Relaxed structures: Pbcn W2C(010) on F-43m BP(110)

3 cells of W2C(010) on 5 of BP(110), with [100] along [001]; the film is strained by +2.7% and −3.8% in the plane and +0.9% along its normal. The learned potential PET-MAD placed the film on the substrate, for up to three pairs of terminations. DFT then relaxed up to 6 Å on each side of the interface, with the rest of the substrate held and the rest of the film rigid, and the same atoms of each slab alone.

The interface (70 B, 24 C, 70 P and 48 W atoms), relaxed in r2SCAN+rVV10:
212
Lattice="0 4.527 0 -16.0052 0 0 0 0 48" pbc="T T F"
P -12.804 1.087 7.209
P -9.603 1.087 7.209
P -6.402 1.087 7.209
P -3.201 1.087 7.209
P 0 1.087 7.209
B -14.404 2.029 7.68
B -11.203 2.029 7.68
B -8.002 2.029 7.68
B -4.801 2.029 7.68
B -1.599 2.029 7.68
B -12.804 0.004 8.927
B -9.603 0.004 8.927
B -6.402 0.004 8.927
B -3.201 0.004 8.927
B 0 0.004 8.927
P -14.405 3.427 8.95
P -11.204 3.427 8.95
P -8.002 3.427 8.95
P -4.801 3.427 8.95
P -1.6 3.427 8.95
P -12.803 1.128 10.548
P -9.602 1.128 10.548
P -6.401 1.128 10.548
P -3.2 1.128 10.548
P 0.001 1.128 10.548
B -14.404 2.262 10.561
B -11.203 2.262 10.561
B -8.002 2.262 10.561
B -4.801 2.262 10.561
B -1.599 2.262 10.561
B -12.804 0 12.154
B -9.603 0 12.154
B -6.402 0 12.154
B -3.201 0 12.154
B 0 0 12.154
P -14.405 3.395 12.154
P -11.204 3.395 12.154
P -8.003 3.395 12.154
P -4.802 3.395 12.154
P -1.601 3.395 12.154
P -12.804 1.132 13.755
P -9.603 1.132 13.755
P -6.402 1.132 13.755
P -3.201 1.132 13.755
P 0 1.132 13.755
B -14.405 2.264 13.755
B -11.204 2.264 13.755
B -8.003 2.264 13.755
B -4.802 2.264 13.755
B -1.601 2.264 13.755
B -12.804 0 15.355
B -9.603 0 15.355
B -6.402 0 15.355
B -3.201 0 15.355
B 0 0 15.355
P -14.405 3.395 15.355
P -11.204 3.395 15.355
P -8.003 3.395 15.355
P -4.802 3.395 15.355
P -1.601 3.395 15.355
P -12.804 1.132 16.956
P -9.603 1.132 16.956
P -6.402 1.132 16.956
P -3.201 1.132 16.956
P 0 1.132 16.956
B -14.405 2.264 16.956
B -11.204 2.264 16.956
B -8.003 2.264 16.956
B -4.802 2.264 16.956
B -1.601 2.264 16.956
B -12.804 0 18.556
B -9.603 0 18.556
B -6.402 0 18.556
B -3.201 0 18.556
B 0 0 18.556
P -14.405 3.395 18.556
P -11.204 3.395 18.556
P -8.003 3.395 18.556
P -4.802 3.395 18.556
P -1.601 3.395 18.556
P -12.804 1.132 20.157
P -9.603 1.132 20.157
P -6.402 1.132 20.157
P -3.201 1.132 20.157
P 0 1.132 20.157
B -14.405 2.264 20.157
B -11.204 2.264 20.157
B -8.003 2.264 20.157
B -4.802 2.264 20.157
B -1.601 2.264 20.157
B -12.804 0 21.757
B -9.603 0 21.757
B -6.402 0 21.757
B -3.201 0 21.757
B 0 0 21.757
P -14.405 3.395 21.757
P -11.204 3.395 21.757
P -8.003 3.395 21.757
P -4.802 3.395 21.757
P -1.601 3.395 21.757
P -12.801 1.14 23.344
B -14.403 2.261 23.343
B -11.2 2.273 23.342
P -16.002 1.123 23.374
P -6.391 1.139 23.373
P -3.201 1.114 23.376
P -9.601 1.156 23.35
B -1.596 2.249 23.36
B -7.995 2.28 23.356
B -4.799 2.266 23.383
B -12.793 0.009 24.933
P -14.394 3.392 24.93
P -11.194 3.425 24.919
P -8.007 3.461 24.924
B -9.606 0.046 24.956
B -6.395 0.02 24.994
P -4.808 3.37 25.025
P -1.579 3.359 24.97
B -15.989 4.498 24.984
B -3.196 4.479 24.977
P -12.794 1.162 26.513
P -9.585 1.216 26.55
B -1.562 2.148 26.514
B -14.381 2.253 26.491
B -11.199 2.293 26.503
B -8.008 2.365 26.48
P -15.941 1.059 26.633
P -3.187 1.052 26.58
P -6.468 1.187 26.593
B -4.782 2.234 26.672
P -11.161 3.521 27.994
B -12.809 0.107 28.093
P -14.222 3.255 28.14
B -3.095 0 28.213
B -9.569 0.17 28.221
P -1.794 3.055 28.171
P -8.114 3.283 28.209
B -7.065 0.458 28.268
B -15.664 0.018 28.358
P -4.548 3.186 28.407
C -9.987 0.582 29.812
C -15.499 0.69 29.792
C -4.774 0.679 30.047
W -13.631 1.648 30.015
W -8.239 1.603 29.991
W -3.083 1.728 29.984
W -6.346 4.002 30.029
W -11.89 4.119 30.139
W -1.318 4.235 30.08
W -10.963 1.68 31.48
W -0.296 1.76 31.484
C -12.767 2.847 31.503
C -7.419 2.841 31.485
C -2.087 2.895 31.486
W -9.168 3.984 31.523
W -14.547 4.067 31.532
W -5.673 1.683 31.639
W -3.844 4.062 31.639
W -13.674 1.713 33.011
W -8.334 1.683 33.01
W -2.97 1.729 33.025
C -10.086 2.846 33.023
C -15.418 2.884 33.033
W -11.838 4.013 33.042
W -6.548 4.016 33.042
W -1.16 4.055 33.022
C -4.754 2.87 33.093
C -12.756 0.613 34.591
C -7.434 0.602 34.603
C -2.072 0.618 34.601
W -10.998 1.751 34.582
W -5.677 1.768 34.609
W -0.313 1.774 34.581
W -14.511 3.985 34.581
W -9.194 3.964 34.581
W -3.825 3.98 34.605
C -15.422 0.606 36.088
C -10.087 0.606 36.088
C -4.752 0.606 36.088
W -13.66 1.772 36.102
W -8.325 1.772 36.102
W -2.99 1.772 36.102
W -11.851 3.971 36.107
W -6.516 3.971 36.107
W -1.181 3.971 36.107
W -10.989 1.711 37.637
W -5.654 1.711 37.637
W -0.319 1.711 37.637
C -12.756 2.868 37.641
C -7.421 2.868 37.641
C -2.086 2.868 37.641
W -14.519 4.027 37.64
W -9.184 4.027 37.64
W -3.849 4.027 37.64
W -13.665 1.724 39.173
W -8.33 1.724 39.173
W -2.995 1.724 39.173
C -15.423 2.867 39.179
C -10.088 2.867 39.179
C -4.753 2.867 39.179
W -11.842 4.013 39.169
W -6.507 4.013 39.169
W -1.172 4.013 39.169
W -11.015 1.56 40.55
W -5.679 1.56 40.55
W -0.344 1.56 40.55
W -14.495 4.178 40.551
W -9.16 4.178 40.551
W -3.825 4.178 40.551
C -12.755 0.603 40.824
C -7.42 0.603 40.824
C -2.085 0.603 40.824

The strained slab of Pbcn W2C(010) alone (24 C and 48 W atoms), relaxed in r2SCAN+rVV10:
72
Lattice="0 4.527 0 -16.0052 0 0 0 0 24" pbc="T T F"
C -15.385 0.67 6.481
C -10.05 0.67 6.481
C -4.715 0.67 6.481
W -13.618 1.587 6.758
W -8.283 1.587 6.758
W -2.948 1.587 6.758
W -11.817 4.28 6.758
W -6.482 4.28 6.758
W -1.147 4.28 6.758
C -12.718 2.934 8.115
C -7.383 2.934 8.115
C -2.048 2.934 8.115
W -10.983 1.755 8.21
W -5.648 1.755 8.21
W -0.312 1.755 8.21
W -14.453 4.113 8.21
W -9.118 4.113 8.21
W -3.783 4.113 8.21
W -13.624 1.771 9.68
W -8.288 1.771 9.68
W -2.953 1.771 9.68
C -15.385 2.934 9.684
C -10.05 2.934 9.684
C -4.715 2.934 9.684
W -11.812 4.097 9.68
W -6.477 4.097 9.68
W -1.142 4.097 9.68
W -10.956 1.828 11.241
W -5.621 1.828 11.241
W -0.285 1.828 11.241
W -14.481 4.041 11.241
W -9.146 4.041 11.241
W -3.81 4.041 11.241
C -12.718 0.67 11.254
C -7.383 0.67 11.254
C -2.048 0.67 11.254
C -15.385 0.67 12.742
C -10.05 0.67 12.742
C -4.715 0.67 12.742
W -13.623 1.835 12.756
W -8.288 1.835 12.756
W -2.953 1.835 12.756
W -11.814 4.034 12.761
W -6.479 4.034 12.761
W -1.144 4.034 12.761
W -10.953 1.775 14.291
W -5.617 1.775 14.291
W -0.282 1.775 14.291
C -12.719 2.932 14.295
C -7.384 2.932 14.295
C -2.049 2.932 14.295
W -14.482 4.091 14.294
W -9.147 4.091 14.294
W -3.812 4.091 14.294
W -13.628 1.788 15.827
W -8.293 1.788 15.827
W -2.958 1.788 15.827
C -15.386 2.931 15.832
C -10.051 2.931 15.832
C -4.716 2.931 15.832
W -11.805 4.077 15.823
W -6.47 4.077 15.823
W -1.135 4.077 15.823
W -10.978 1.624 17.204
W -5.643 1.624 17.204
W -0.308 1.624 17.204
W -14.458 4.241 17.205
W -9.123 4.241 17.205
W -3.788 4.241 17.205
C -12.718 0.667 17.478
C -7.383 0.667 17.478
C -2.048 0.667 17.478

The interface (70 B, 24 C, 70 P and 48 W atoms), relaxed in r2SCAN+rVV10:
212
Lattice="0 4.527 0 -16.0052 0 0 0 0 48" pbc="T T F"
P -12.804 1.087 7.22
P -9.603 1.087 7.22
P -6.402 1.087 7.22
P -3.201 1.087 7.22
P 0 1.087 7.22
B -14.404 2.029 7.691
B -11.203 2.029 7.691
B -8.002 2.029 7.691
B -4.801 2.029 7.691
B -1.599 2.029 7.691
B -12.804 0.004 8.939
B -9.603 0.004 8.939
B -6.402 0.004 8.939
B -3.201 0.004 8.939
B 0 0.004 8.939
P -14.405 3.427 8.961
P -11.204 3.427 8.961
P -8.002 3.427 8.961
P -4.801 3.427 8.961
P -1.6 3.427 8.961
P -12.803 1.128 10.559
P -9.602 1.128 10.559
P -6.401 1.128 10.559
P -3.2 1.128 10.559
P 0.001 1.128 10.559
B -14.404 2.262 10.572
B -11.203 2.262 10.572
B -8.002 2.262 10.572
B -4.801 2.262 10.572
B -1.599 2.262 10.572
B -12.804 0 12.165
B -9.603 0 12.165
B -6.402 0 12.165
B -3.201 0 12.165
B 0 0 12.165
P -14.405 3.395 12.165
P -11.204 3.395 12.165
P -8.003 3.395 12.165
P -4.802 3.395 12.165
P -1.601 3.395 12.165
P -12.804 1.132 13.766
P -9.603 1.132 13.766
P -6.402 1.132 13.766
P -3.201 1.132 13.766
P 0 1.132 13.766
B -14.405 2.264 13.766
B -11.204 2.264 13.766
B -8.003 2.264 13.766
B -4.802 2.264 13.766
B -1.601 2.264 13.766
B -12.804 0 15.366
B -9.603 0 15.366
B -6.402 0 15.366
B -3.201 0 15.366
B 0 0 15.366
P -14.405 3.395 15.366
P -11.204 3.395 15.366
P -8.003 3.395 15.366
P -4.802 3.395 15.366
P -1.601 3.395 15.366
P -12.804 1.132 16.967
P -9.603 1.132 16.967
P -6.402 1.132 16.967
P -3.201 1.132 16.967
P 0 1.132 16.967
B -14.405 2.264 16.967
B -11.204 2.264 16.967
B -8.003 2.264 16.967
B -4.802 2.264 16.967
B -1.601 2.264 16.967
B -12.804 0 18.567
B -9.603 0 18.567
B -6.402 0 18.567
B -3.201 0 18.567
B 0 0 18.567
P -14.405 3.395 18.567
P -11.204 3.395 18.567
P -8.003 3.395 18.567
P -4.802 3.395 18.567
P -1.601 3.395 18.567
P -12.804 1.132 20.168
P -9.603 1.132 20.168
P -6.402 1.132 20.168
P -3.201 1.132 20.168
P 0 1.132 20.168
B -14.405 2.264 20.168
B -11.204 2.264 20.168
B -8.003 2.264 20.168
B -4.802 2.264 20.168
B -1.601 2.264 20.168
B -12.804 0 21.768
B -9.603 0 21.768
B -6.402 0 21.768
B -3.201 0 21.768
B 0 0 21.768
P -14.405 3.395 21.768
P -11.204 3.395 21.768
P -8.003 3.395 21.768
P -4.802 3.395 21.768
P -1.601 3.395 21.768
B -11.205 2.252 23.341
P -16.002 1.136 23.366
P -12.806 1.132 23.366
P -9.6 1.132 23.36
P -6.397 1.133 23.402
P -3.206 1.133 23.387
B -14.402 2.264 23.359
B -7.994 2.265 23.364
B -4.805 2.276 23.396
B -1.601 2.266 23.367
P -11.212 3.384 24.915
B -9.611 4.505 24.943
B -15.991 0.006 24.963
B -6.41 0.014 25.043
B -3.197 0.006 25.007
P -14.391 3.4 24.95
P -8.004 3.398 24.957
P -4.814 3.405 25.025
P -1.587 3.406 24.959
B -12.8 4.519 24.965
P -9.623 1.111 26.525
B -11.214 2.195 26.457
B -14.382 2.265 26.526
B -8.054 2.265 26.519
B -1.558 2.27 26.546
P -12.81 1.097 26.594
P -15.958 1.158 26.555
P -3.183 1.174 26.602
B -4.801 2.281 26.645
P -6.457 1.146 26.705
P -11.185 3.347 27.956
P -1.489 3.511 28.032
B -15.838 0.095 28.124
P -8.256 3.278 28.15
B -9.701 0.077 28.162
B -3.027 0.125 28.224
P -14.395 3.311 28.182
P -4.453 3.278 28.317
B -12.806 4.474 28.253
B -6.923 0.146 28.371
C -2.253 0.485 29.847
C -12.875 0.636 29.757
C -7.337 0.707 29.842
W -9.07 1.745 30.026
W -3.817 1.743 30.154
W -14.535 1.771 30.17
W -5.806 3.901 30.212
W -0.497 3.909 30.154
W -11.17 4.007 30.165
C -15.499 0.595 31.535
C -10.146 0.636 31.481
C -4.808 0.575 31.511
W -1.306 1.694 31.524
W -11.968 1.797 31.463
W -6.576 1.77 31.543
W -13.718 3.967 31.526
W -8.361 3.995 31.497
W -3.046 3.91 31.562
W -9.271 1.716 33.046
W -14.598 1.687 33.1
W -3.943 1.669 33.107
C -2.155 2.81 33.092
C -12.819 2.857 33.068
C -7.5 2.88 33.079
W -11.053 4.044 33.071
W -5.712 4.027 33.128
W -0.396 4.012 33.106
W -11.929 1.7 34.578
W -6.609 1.698 34.597
W -1.249 1.679 34.598
C -4.828 2.845 34.592
C -15.488 2.856 34.584
C -10.164 2.861 34.566
W -13.714 4.023 34.579
W -8.402 4.032 34.583
W -3.041 3.998 34.598
C -12.828 0.591 36.145
C -7.493 0.591 36.145
C -2.158 0.591 36.145
W -14.597 1.758 36.156
W -9.262 1.758 36.156
W -3.927 1.758 36.156
W -11.057 3.955 36.151
W -5.722 3.955 36.151
W -0.387 3.955 36.151
W -11.949 1.756 37.639
W -6.614 1.756 37.639
W -1.279 1.756 37.639
W -13.706 3.953 37.639
W -8.371 3.953 37.639
W -3.036 3.953 37.639
C -15.495 0.591 37.65
C -10.16 0.591 37.65
C -4.825 0.591 37.65
C -12.826 2.856 39.233
C -7.491 2.856 39.233
C -2.156 2.856 39.233
W -14.573 1.633 39.253
W -9.238 1.633 39.253
W -3.903 1.633 39.253
W -11.076 4.075 39.251
W -5.741 4.075 39.251
W -0.406 4.075 39.251
W -11.77 1.666 40.5
W -6.435 1.666 40.5
W -1.1 1.666 40.5
W -13.878 4.042 40.503
W -8.543 4.042 40.503
W -3.208 4.042 40.503
C -15.495 2.857 40.836
C -10.16 2.857 40.836
C -4.825 2.857 40.836

The strained slab of Pbcn W2C(010) alone (24 C and 48 W atoms), relaxed in r2SCAN+rVV10:
72
Lattice="0 4.527 0 -16.0052 0 0 0 0 24" pbc="T T F"
C -12.816 0.616 6.547
C -7.481 0.616 6.547
C -2.146 0.616 6.547
W -14.431 1.821 6.87
W -9.096 1.821 6.87
W -3.761 1.821 6.87
W -11.202 3.936 6.871
W -5.867 3.936 6.871
W -0.531 3.936 6.871
C -15.484 0.615 8.099
C -10.149 0.615 8.099
C -4.813 0.615 8.099
W -11.907 1.824 8.11
W -6.572 1.824 8.11
W -1.237 1.824 8.11
W -13.725 3.933 8.109
W -8.39 3.933 8.109
W -3.055 3.933 8.109
W -14.625 1.691 9.729
W -9.29 1.691 9.729
W -3.955 1.69 9.729
C -12.816 2.879 9.697
C -7.481 2.879 9.697
C -2.146 2.879 9.697
W -11.007 4.067 9.73
W -5.672 4.067 9.73
W -0.337 4.067 9.73
W -11.928 1.722 11.221
W -6.593 1.722 11.221
W -1.258 1.722 11.221
C -15.483 2.878 11.212
C -10.148 2.878 11.212
C -4.813 2.878 11.212
W -13.704 4.036 11.221
W -8.37 4.036 11.221
W -3.034 4.036 11.221
C -12.817 0.615 12.774
C -7.482 0.615 12.774
C -2.147 0.615 12.774
W -14.585 1.781 12.785
W -9.25 1.781 12.785
W -3.915 1.781 12.785
W -11.046 3.979 12.78
W -5.711 3.979 12.78
W -0.376 3.979 12.78
C -15.483 0.614 14.279
C -10.148 0.614 14.279
C -4.813 0.614 14.279
W -11.938 1.78 14.268
W -6.603 1.78 14.268
W -1.268 1.78 14.268
W -13.694 3.977 14.267
W -8.359 3.977 14.267
W -3.024 3.977 14.267
W -14.562 1.656 15.881
W -9.227 1.656 15.881
W -3.892 1.656 15.881
C -12.815 2.88 15.862
C -7.479 2.88 15.862
C -2.144 2.88 15.862
W -11.064 4.098 15.879
W -5.729 4.098 15.879
W -0.394 4.098 15.879
W -11.759 1.689 17.128
W -6.424 1.689 17.128
W -1.089 1.689 17.128
W -13.867 4.066 17.132
W -8.532 4.066 17.132
W -3.197 4.066 17.132
C -15.484 2.88 17.465
C -10.149 2.88 17.465
C -4.814 2.88 17.465
